Relaxed surfaces of Ca4BiB3O10 (Cm)

Miller indices refer to the conventional cell with roughly a = 8.1 Å, b = 15.9 Å, c = 3.6 Å, beta = 101.2°. A slab's termination, or an adsorbate's site, needn't be the most stable one. Unless it was free, the lattice is the bulk crystal's, which may come from another functional.

A (010) slab (6 B, 2 Bi, 8 Ca and 20 O atoms), relaxed in r2SCAN+rVV10:
36
Lattice="3.5418 0 0 -1.5135 8.0037 0 0 0 30.3053" pbc="T T F"
O 2.883 2.689 7.53
Ca 1.111 1.515 7.63
O 1.407 7.666 7.624
B 1.253 6.512 8.087
O 1.095 5.41 8.685
Ca -0.661 3.84 9.269
O 1.119 2.405 9.956
B 0.986 1.883 11.198
Bi 1.046 6.865 11.232
O -0.685 5.505 11.368
O 0.884 0.514 11.468
O 0.94 2.669 12.334
Ca 2.713 3.95 13.036
O 1.191 7.345 13.428
Ca 0.91 0.919 13.92
O 0.889 5.048 14.074
B 1.38 6.285 14.34
O 2.807 2.491 14.799
O 2.051 6.492 15.507
B 2.137 2.283 15.966
O 1.645 1.046 16.231
Ca 0.153 4.921 16.385
O 1.947 3.343 16.878
Ca 1.956 7.952 17.269
O 0.183 6.671 17.972
O 0.127 4.516 18.837
O 0.071 1.504 18.937
Bi 1.803 2.863 19.073
B 0.229 5.885 19.107
O 0.362 6.407 20.349
Ca -1.417 7.842 21.037
O 1.852 1.408 21.621
B 2.01 2.511 22.218
O 2.163 3.664 22.682
Ca 0.355 5.517 22.676
O 2.126 6.691 22.775

A (010) slab (12 B, 4 Bi, 16 Ca and 40 O atoms), relaxed in r2SCAN+rVV10 with the first 32 atoms held:
72
Lattice="7.0835 0 0 -1.5135 8.0037 0 0 0 31.022" pbc="T T F"
O 2.018 3.548 11.971
O 5.56 3.548 11.971
Ca 3.535 0.004 12.474
Ca 7.077 0.004 12.474
O 0.258 6.617 13.119
O 3.8 6.617 13.119
O 0.041 1.425 14.315
O 3.583 1.425 14.315
Bi 1.828 2.864 14.315
Bi 5.37 2.864 14.315
O 0.105 4.565 14.315
O 3.647 4.565 14.315
B 0.208 5.945 14.315
B 3.75 5.945 14.315
O 0.258 6.617 15.511
O 3.8 6.617 15.511
Ca 3.535 0.004 16.157
Ca 7.077 0.004 16.157
O 2.018 3.548 16.659
O 5.56 3.548 16.659
O 1.721 1.207 17.105
O 5.263 1.207 17.105
Ca 0.241 4.994 17.174
Ca 3.782 4.994 17.174
B 2.204 2.437 17.474
B 5.746 2.437 17.474
O 2.1 6.559 17.957
O 5.641 6.559 17.957
O 2.856 2.557 18.674
O 6.398 2.557 18.674
B 1.447 6.439 19.157
B 4.989 6.439 19.157
O 1.012 2.838 7.598
Ca -0.644 4.04 8.228
Ca 2.581 4.087 8.313
O 1.219 7.63 8.66
O 4.852 7.607 8.753
O 4.521 5.21 8.917
Ca 1.001 1.098 8.952
O 0.89 5.295 9.215
B 4.997 6.429 9.419
Ca 4.556 0.703 9.45
B 1.403 6.561 9.468
O 6.162 2.536 9.867
O 2.97 2.619 9.98
O 2.192 6.662 10.616
O 5.555 6.395 10.7
B 2.239 2.447 11.14
B 5.672 2.444 11.147
Ca 3.799 5.002 11.432
O 1.742 1.212 11.462
Ca 0.216 5.011 11.502
O 5.274 1.212 11.615
Ca 1.012 1.018 19.429
O 0.94 5.212 19.448
Ca 4.523 1.039 19.451
O 4.504 5.203 19.477
O 4.815 7.513 20.037
O 1.27 7.553 20.01
Ca -0.75 4.087 20.514
Ca 2.745 4.06 20.473
O 1.062 2.692 21.104
O 4.466 2.778 21.105
O -0.505 5.814 21.902
O 2.781 5.787 21.892
O 4.737 0.662 22.036
B 0.387 1.926 21.988
B 5.103 1.968 21.972
O 0.693 0.613 22.111
Bi 1.14 7.076 22.22
Bi 4.674 6.92 22.266
O 6.291 2.454 22.553

A (010) slab (18 B, 6 Bi, 24 Ca and 60 O atoms), relaxed in r2SCAN+rVV10 with the first 40 atoms held:
108
Lattice="7.0835 0 0 -1.5135 8.0037 0 0 0 39.023" pbc="T T F"
O 0.258 6.617 15.511
O 3.8 6.617 15.511
Ca 3.535 0.004 16.157
Ca 7.077 0.004 16.157
O 2.018 3.548 16.659
O 5.56 3.548 16.659
O 1.721 1.207 17.105
O 5.263 1.207 17.105
Ca 0.241 4.994 17.174
Ca 3.782 4.994 17.174
B 2.204 2.437 17.474
B 5.746 2.437 17.474
O 2.1 6.559 17.957
O 5.641 6.559 17.957
O 2.856 2.557 18.674
O 6.398 2.557 18.674
B 1.447 6.439 19.157
B 4.989 6.439 19.157
Ca 0.997 0.992 19.458
Ca 4.539 0.992 19.458
O 0.965 5.208 19.527
O 4.506 5.208 19.527
O 1.261 7.55 19.972
O 4.803 7.55 19.972
Ca 2.778 4.006 20.475
Ca 6.32 4.006 20.475
O 1.015 2.615 21.12
O 4.556 2.615 21.12
O 0.862 0.563 22.316
O 4.404 0.563 22.316
B 0.965 1.943 22.316
B 4.506 1.943 22.316
O -0.715 5.427 22.316
O 2.826 5.427 22.316
Bi 1.072 6.866 22.316
Bi 4.613 6.866 22.316
O 1.015 2.615 23.512
O 4.556 2.615 23.512
Ca 2.778 4.006 24.158
Ca 6.32 4.006 24.158
O 0.979 2.846 7.584
Ca -0.665 4.042 8.257
Ca 2.559 4.097 8.278
O 1.205 7.62 8.666
O 4.821 7.627 8.764
Ca 0.988 1.097 8.917
O 4.49 5.226 8.884
O 0.889 5.289 9.232
B 4.971 6.434 9.401
Ca 4.517 0.71 9.487
B 1.39 6.559 9.485
O 6.157 2.53 9.892
O 2.977 2.633 9.941
O 2.166 6.674 10.643
O 5.544 6.374 10.676
B 2.241 2.444 11.096
B 5.658 2.452 11.167
O 1.769 1.197 11.409
Ca 3.778 5.004 11.421
Ca 0.209 5.018 11.518
O 5.244 1.23 11.648
O 1.989 3.538 11.925
O 5.551 3.565 11.981
Ca 0.01 0.007 12.375
Ca 3.516 0.001 12.548
O 0.237 6.649 13.125
O 3.807 6.621 13.118
O 0.126 1.413 14.281
O 3.505 1.446 14.338
Bi 1.814 2.849 14.305
Bi 5.374 2.889 14.302
O -0.011 4.589 14.28
O 3.756 4.561 14.314
B 3.797 5.946 14.311
B 0.154 5.961 14.313
O 1.26 7.585 24.666
O 4.811 7.566 24.701
O 0.957 5.232 25.021
O 4.507 5.216 25.055
Ca 0.976 0.999 25.186
Ca 4.531 0.997 25.2
B 1.454 6.443 25.44
B 4.995 6.426 25.483
O 2.957 2.745 26.073
O 6.477 2.739 26.073
O 2.123 6.489 26.629
O 5.65 6.471 26.688
B 2.253 2.415 27.204
B 5.805 2.396 27.225
O 1.797 1.147 27.374
O 5.37 1.119 27.404
Ca 0.26 4.901 27.355
Ca 3.769 4.91 27.405
O 1.996 3.473 28.112
O 5.562 3.413 28.161
Ca -1.439 7.977 28.521
Ca 2.051 7.955 28.463
O 0.372 6.541 29.07
O 3.752 6.643 29.057
O 0.262 1.72 29.893
O 3.58 1.699 29.865
B -0.311 5.818 29.992
B 4.382 5.869 29.968
O -0.012 4.525 30.24
O 3.995 4.584 30.151
Bi 5.445 2.833 30.345
Bi 1.909 2.97 30.277
O 5.583 6.391 30.496
